Relaxed surfaces of Ta2Mg2Ni2O9 (Pbcn)

Miller indices refer to the conventional cell with roughly a = 8.8 Å, b = 5.1 Å, c = 14.2 Å. A slab's termination, or an adsorbate's site, needn't be the most stable one. Unless it was free, the lattice is the bulk crystal's, which may come from another functional.

A (100) slab (16 Mg, 16 Ni, 72 O and 16 Ta atoms), relaxed in r2SCAN+U:
120
Lattice="5.1235 0 0 0 14.2443 0 0 0 31.0548" pbc="T T F"
O 1.547 5.954 7.395
O 3.577 13.076 7.395
O 1.327 1.382 7.598
O 3.248 3.562 7.633
O 3.797 8.504 7.598
O 1.875 10.684 7.633
Mg 4.981 2.724 7.721
Ni 5.122 7.032 7.703
Mg 0.142 9.846 7.721
Ni 0.001 14.154 7.703
Ta 2.493 5.049 8.67
Ta 2.63 12.171 8.67
O 4.105 1.195 8.817
O 1.019 8.317 8.817
O 1.01 3.61 8.963
O 4.209 5.893 9.007
O 4.114 10.732 8.963
O 0.914 13.015 9.007
Ta 2.409 2.053 9.077
Ta 2.715 9.175 9.077
O 3.239 3.543 10.198
O 1.884 10.665 10.198
O 1.645 1.07 10.442
Mg 5.051 4.424 10.406
O 1.656 5.765 10.38
Ni 0.041 7.108 10.42
O 3.479 8.192 10.442
Mg 0.073 11.546 10.406
O 3.467 12.887 10.38
Ni 5.082 14.23 10.42
O 4.246 1.056 11.848
O 0.877 8.178 11.848
Ni 2.533 0.014 11.877
Mg 2.537 4.402 11.869
O 4.233 5.755 11.877
Ni 2.591 7.136 11.877
Mg 2.587 11.524 11.869
O 0.89 12.877 11.877
O 0.727 3.575 12.043
O 4.396 10.697 12.043
Ta 5.118 2.066 13.119
Ta 0.006 9.188 13.119
O 3.649 3.577 13.326
O 1.693 5.902 13.262
O 1.474 10.699 13.326
O 3.43 13.024 13.262
O 1.697 1.246 13.395
O 3.427 8.368 13.395
Ta 5.12 5.076 13.548
Ta 0.003 12.198 13.548
O 0.743 3.576 14.622
O 4.381 10.698 14.622
Ni 2.588 0.011 14.768
O 4.239 1.393 14.78
Mg 2.558 2.734 14.764
O 4.255 6.091 14.821
Ni 2.535 7.133 14.768
O 0.884 8.515 14.78
Mg 2.566 9.856 14.764
O 0.868 13.213 14.821
O 1.694 6.091 16.234
O 3.43 13.213 16.234
Ni 0.027 0.011 16.287
O 1.678 1.393 16.275
Mg 5.119 2.734 16.291
Ni 5.097 7.133 16.287
O 3.446 8.515 16.275
Mg 0.004 9.856 16.291
O 3.305 3.576 16.433
O 1.819 10.698 16.433
Ta 2.558 5.076 17.507
Ta 2.565 12.198 17.507
O 4.259 1.246 17.66
O 1.088 3.577 17.729
O 0.865 8.368 17.66
O 4.036 10.699 17.729
O 4.255 5.902 17.793
O 0.869 13.024 17.793
Ta 2.556 2.066 17.936
Ta 2.567 9.188 17.936
O 3.289 3.575 19.012
O 1.835 10.697 19.012
Ni 5.095 0.014 19.178
O 1.684 1.056 19.207
Mg 5.099 4.402 19.185
O 1.671 5.755 19.178
Ni 0.029 7.136 19.178
O 3.439 8.178 19.207
Mg 0.025 11.524 19.185
O 3.452 12.877 19.178
O 4.206 1.07 20.612
Mg 2.489 4.424 20.649
Ni 2.603 7.108 20.635
O 0.917 8.192 20.612
Mg 2.635 11.546 20.649
Ni 2.521 14.23 20.635
O 4.218 5.765 20.675
O 0.905 12.887 20.675
O 0.677 3.543 20.857
O 4.446 10.665 20.857
Ta 4.97 2.053 21.977
O 1.648 5.893 22.048
Ta 0.153 9.175 21.977
O 3.476 13.015 22.048
O 3.571 3.61 22.092
O 1.552 10.732 22.092
O 1.543 1.195 22.238
O 3.581 8.317 22.238
Ta 5.055 5.049 22.384
Ta 0.068 12.171 22.384
Mg 2.42 2.724 23.334
Mg 2.704 9.846 23.334
O 0.687 3.562 23.422
Ni 2.56 7.032 23.352
O 4.437 10.684 23.422
Ni 2.563 14.154 23.352
O 3.889 1.382 23.457
O 1.235 8.504 23.457
O 4.109 5.954 23.659
O 1.015 13.076 23.659

A (110) slab (24 Mg, 24 Ni, 108 O and 24 Ta atoms), relaxed in r2SCAN+U:
180
Lattice="10.1746 0 0 0 14.2443 0 0 0 26.7833" pbc="T T F"
O 3.672 1.138 7.518
O 8.891 1.484 7.452
O 3.804 5.638 7.452
O 8.759 5.984 7.518
O 6.568 8.251 7.47
O 1.393 8.626 7.52
O 6.48 12.741 7.52
O 1.48 13.116 7.47
Mg 0.171 2.848 7.634
O 1.951 3.559 7.631
O 7.039 3.564 7.631
Mg 5.259 4.275 7.634
Ni 0.04 0.075 7.707
Ni 5.127 7.047 7.707
Ni 0.034 7.209 7.714
Mg 10.102 9.976 7.655
O 3.203 10.716 7.686
O 8.29 10.651 7.685
Mg 5.014 11.391 7.655
Ni 5.121 14.158 7.715
Ta 7.642 2.104 8.816
Ta 2.555 5.018 8.815
Ta 7.385 9.149 8.839
Ta 2.298 12.218 8.839
O 6.159 0.998 8.908
O 0.972 1.394 8.935
Ta 2.894 2.011 8.933
Ta 7.981 5.112 8.933
O 6.059 5.729 8.935
O 1.072 6.124 8.908
O 4.091 8.11 8.939
O 9.281 8.515 8.926
O 4.193 12.851 8.926
O 9.178 13.257 8.939
O 4.197 3.495 9.019
O 9.284 3.627 9.019
Ta 2.597 9.216 8.961
O 6.054 10.602 9.047
O 0.967 10.764 9.047
Ta 7.684 12.151 8.961
O 7.021 3.52 10.185
O 1.933 3.602 10.185
O 3.217 10.675 10.244
O 8.305 10.692 10.244
O 3.466 1.048 10.42
O 8.58 1.378 10.438
O 3.493 5.745 10.438
O 8.554 6.074 10.419
O 1.594 8.405 10.41
O 6.681 12.962 10.41
Ni 5.154 0.03 10.481
Mg 0.174 2.732 10.484
Mg 5.262 4.39 10.484
Ni 0.067 7.092 10.481
Ni 5.089 7.143 10.46
O 6.808 8.314 10.468
Mg 10.129 9.855 10.513
Mg 5.042 11.512 10.512
O 1.721 13.053 10.468
Ni 0.001 14.224 10.46
Ni 2.542 0.019 11.897
O 0.84 1.237 11.862
O 6.04 1.229 11.925
Mg 7.685 2.711 11.871
Mg 2.597 4.412 11.871
O 0.953 5.894 11.925
O 5.928 5.886 11.862
Ni 7.63 7.104 11.897
Ni 2.531 7.161 11.877
O 4.206 8.177 11.909
O 9.322 8.498 11.912
Mg 7.562 9.855 11.905
Mg 2.475 11.512 11.905
O 4.235 12.869 11.912
O 9.293 13.189 11.908
Ni 7.618 14.205 11.877
O 4.406 3.555 12.083
O 9.493 3.568 12.083
O 0.683 10.683 12.154
O 5.77 10.684 12.154
Ta 4.95 2.052 13.266
Ta 10.038 5.07 13.266
Ta 4.87 9.181 13.305
Ta 9.957 12.186 13.305
O 3.411 1.042 13.373
O 8.524 1.379 13.412
O 1.541 3.564 13.37
O 6.628 3.558 13.37
O 3.437 5.744 13.412
O 8.498 6.081 13.373
O 1.677 8.164 13.41
O 6.738 8.501 13.372
O 3.546 10.686 13.413
O 8.634 10.68 13.413
O 1.651 12.866 13.372
O 6.764 13.203 13.41
Ta 0.218 2.059 13.478
Ta 5.305 5.064 13.478
Ta 0.137 9.175 13.517
Ta 5.224 12.192 13.517
O 4.405 3.561 14.629
O 9.492 3.561 14.629
O 0.681 10.677 14.7
O 5.768 10.69 14.7
Ni 2.557 0.039 14.906
O 0.881 1.055 14.875
O 5.94 1.376 14.871
Mg 7.7 2.733 14.879
Mg 2.613 4.39 14.879
O 0.853 5.746 14.871
O 5.969 6.067 14.875
Ni 2.545 7.141 14.887
Ni 7.644 7.083 14.906
O 4.247 8.359 14.922
O 9.222 8.351 14.858
Mg 7.577 9.833 14.912
Mg 2.49 11.534 14.912
O 4.134 13.016 14.858
O 9.334 13.008 14.922
Ni 7.632 14.226 14.887
Ni 10.173 0.021 16.323
O 8.454 1.192 16.315
Mg 5.133 2.733 16.271
Mg 0.045 4.39 16.271
O 3.367 5.931 16.315
Ni 5.086 7.102 16.323
Ni 10.108 7.152 16.303
O 6.682 8.5 16.345
Mg 4.913 9.855 16.299
Mg 10 11.512 16.299
O 1.594 12.867 16.345
Ni 5.02 14.215 16.303
O 3.494 1.282 16.373
O 8.581 5.84 16.373
O 1.621 8.17 16.364
O 6.708 13.196 16.364
O 1.87 3.553 16.539
O 6.957 3.57 16.539
O 8.241 10.642 16.598
O 3.154 10.724 16.598
O 9.208 3.48 17.736
O 4.12 3.642 17.736
O 0.996 0.988 17.844
Ta 2.49 2.094 17.823
Ta 7.578 5.028 17.823
O 6.084 6.135 17.845
O 4.115 8.516 17.848
O 0.89 10.617 17.765
O 5.977 10.75 17.765
O 9.203 12.851 17.848
O 5.981 1.393 17.857
Ta 7.877 2.027 17.944
Ta 2.79 5.096 17.944
O 0.894 5.729 17.857
O 9.103 8.12 17.876
Ta 2.194 9.133 17.85
Ta 7.281 12.234 17.85
O 4.015 13.246 17.876
Ta 7.62 9.226 17.968
Ta 2.533 12.14 17.968
Ni 5.054 0.087 19.069
Mg 5.16 2.854 19.128
O 6.972 3.529 19.098
O 1.885 3.594 19.098
Mg 0.073 4.268 19.128
Ni 10.141 7.036 19.069
Ni 5.047 7.198 19.077
Mg 4.916 9.97 19.15
Mg 10.003 11.397 19.15
Ni 10.135 14.169 19.076
O 3.136 10.681 19.152
O 8.223 10.686 19.152
O 8.694 1.129 19.313
O 3.694 1.503 19.263
O 8.782 5.619 19.263
O 3.607 5.993 19.313
O 1.415 8.26 19.265
O 6.371 8.606 19.331
O 1.283 12.761 19.331
O 6.503 13.107 19.265

A (001) slab (8 Mg, 8 Ni, 36 O and 8 Ta atoms), relaxed in r2SCAN+U:
60
Lattice="5.1235 0 0 0 8.7905 0 0 0 29.141" pbc="T T F"
Ni 2.654 1.212 7.942
Ni 0.092 3.183 7.942
O 4.495 1.457 8.21
O 1.933 2.938 8.21
O 4.281 4.513 8.724
O 1.719 8.673 8.724
O 1.733 5.777 8.918
O 4.295 7.408 8.918
Ta 0.007 0.135 9.528
Ta 2.569 4.26 9.528
Mg 0.033 5.863 10.024
Mg 2.595 7.322 10.024
O 3.662 0.032 11
O 0.758 1.314 11.011
O 3.32 3.081 11.011
O 1.101 4.363 11
O 3.352 5.655 10.995
O 0.79 7.531 10.995
Mg 2.562 1.439 11.878
Mg 0.001 2.956 11.878
Ta 2.576 4.595 12.512
Ta 0.015 8.591 12.512
O 4.254 1.445 13.217
O 1.693 2.95 13.217
O 1.708 0.072 13.349
O 4.269 4.323 13.349
O 1.704 5.882 13.502
O 4.266 7.303 13.502
Ni 5.104 5.842 14.548
Ni 2.543 7.344 14.548
Ni 2.579 1.446 14.595
Ni 0.017 2.949 14.595
O 0.856 1.487 15.641
O 3.418 2.908 15.641
O 0.852 4.467 15.794
O 3.414 8.719 15.794
O 3.429 5.84 15.926
O 0.867 7.346 15.926
Ta 5.107 0.199 16.631
Ta 2.545 4.196 16.631
Mg 5.121 5.834 17.265
Mg 2.559 7.352 17.265
O 4.332 1.26 18.148
O 1.77 3.136 18.148
O 4.021 4.427 18.143
O 1.802 5.71 18.132
O 4.364 7.476 18.132
O 1.459 8.759 18.143
Mg 2.527 1.468 19.119
Mg 5.089 2.927 19.119
Ta 2.553 4.53 19.615
Ta 5.115 8.656 19.615
O 0.827 1.382 20.226
O 3.389 3.013 20.226
O 3.403 0.117 20.419
O 0.841 4.278 20.419
O 3.189 5.853 20.933
O 0.627 7.333 20.933
Ni 5.029 5.607 21.201
Ni 2.468 7.578 21.201

A (101) slab (16 Mg, 16 Ni, 72 O and 16 Ta atoms), relaxed in r2SCAN+U:
120
Lattice="5.1235 0 0 0 16.7384 0 0 0 31.2915" pbc="T T F"
O 3.118 8.276 7.392
O 4.263 16.324 7.735
Mg 2.63 15.504 8.382
O 1.739 0.564 8.739
O 0.944 14.569 8.947
O 1.651 6.133 8.989
Ta 2.453 7.989 8.964
O 0.798 8.903 9.097
Ta 0.071 16.569 9.28
Mg 5.03 5.366 9.353
Ni 2.659 2.151 9.479
Ni 5.029 10.463 9.655
O 3.517 4.07 9.897
O 4.345 1.395 9.95
O 3.926 6.798 9.985
O 4.308 12.236 9.958
O 3.708 15.13 9.993
O 3.368 9.476 10.181
Ta 0.072 13.83 10.537
Mg 5.101 8.147 10.842
Ni 2.622 11.379 10.754
Ni 5.029 2.946 10.864
Ta 2.484 5.621 10.921
O 0.802 4.704 11.14
O 0.785 15.806 11.126
O 1.722 2.123 11.191
O 1.761 7.375 11.312
O 1.741 13.148 11.258
O 0.917 10.282 11.437
Mg 2.607 15.182 11.653
Mg 2.552 9.022 12.112
O 4.289 14.04 12.371
O 3.377 5.368 12.548
O 3.449 11.069 12.527
O 3.321 0.045 12.67
O 4.263 2.71 12.691
O 4.38 8.43 12.686
Ta 2.54 1.87 12.838
Mg 0.021 15.968 12.942
Ni 2.608 12.908 13.125
Ni 5.098 4.516 13.151
Ta 0.02 10.509 13.21
O 1.71 14.827 13.681
O 1.1 0.709 13.768
O 0.826 6.154 13.843
O 1.461 9.107 13.787
O 0.896 12.028 13.758
O 1.669 3.337 13.869
Ni 2.57 5.31 14.382
Ta 5.113 7.699 14.391
Ni 0.027 13.682 14.398
Mg 5.117 2.17 14.565
Ta 2.58 16.262 14.746
O 3.299 1.388 14.881
O 4.369 9.777 14.888
O 3.426 12.785 14.937
O 4.283 15.443 14.938
O 3.409 7.143 15.047
O 4.238 4.133 15.139
Mg 2.56 9.126 15.447
Mg 2.563 2.996 15.845
O 1.715 4.979 16.245
O 0.886 7.989 16.153
O 0.755 2.345 16.403
O 1.824 10.734 16.411
O 0.841 13.417 16.354
O 1.698 16.075 16.354
Ta 2.544 12.598 16.546
Mg 0.006 9.952 16.727
Ta 0.011 4.423 16.901
Ni 2.554 6.812 16.91
Ni 5.097 15.178 16.894
O 4.298 5.968 17.449
O 3.454 8.785 17.423
O 4.228 0.094 17.534
O 3.663 3.015 17.505
O 4.024 11.413 17.524
O 3.414 14.034 17.611
Ta 5.104 1.613 18.082
Ni 0.026 7.606 18.141
Ni 2.515 15.953 18.167
Mg 5.102 12.892 18.35
Ta 2.584 10.252 18.454
O 0.744 3.692 18.606
O 0.86 9.412 18.601
O 1.803 12.077 18.622
O 1.747 6.755 18.744
O 1.675 1.054 18.765
O 0.835 14.82 18.92
Mg 2.572 3.101 19.18
Mg 2.517 13.679 19.639
O 4.207 1.84 19.855
O 3.363 4.747 19.98
O 3.383 15.713 20.034
O 3.402 10 20.101
O 4.321 7.418 20.152
O 4.339 13.054 20.166
Ta 2.64 6.501 20.371
Ni 0.095 9.176 20.428
Ni 2.502 0.743 20.538
Mg 0.023 3.976 20.45
Ta 5.052 15.031 20.755
O 1.756 2.647 21.111
O 1.198 5.324 21.307
O 0.778 10.727 21.342
O 1.415 13.73 21.299
O 0.815 16.624 21.334
O 1.607 8.052 21.395
Ni 0.094 1.659 21.637
Ni 2.465 9.971 21.813
Mg 0.094 6.756 21.939
Ta 5.053 12.292 22.012
O 4.326 3.22 22.195
Ta 2.671 4.134 22.328
O 3.473 5.989 22.303
O 4.179 14.292 22.345
O 3.385 11.558 22.552
Mg 2.494 13.357 22.91
O 0.861 12.536 23.557
O 2.006 3.846 23.899
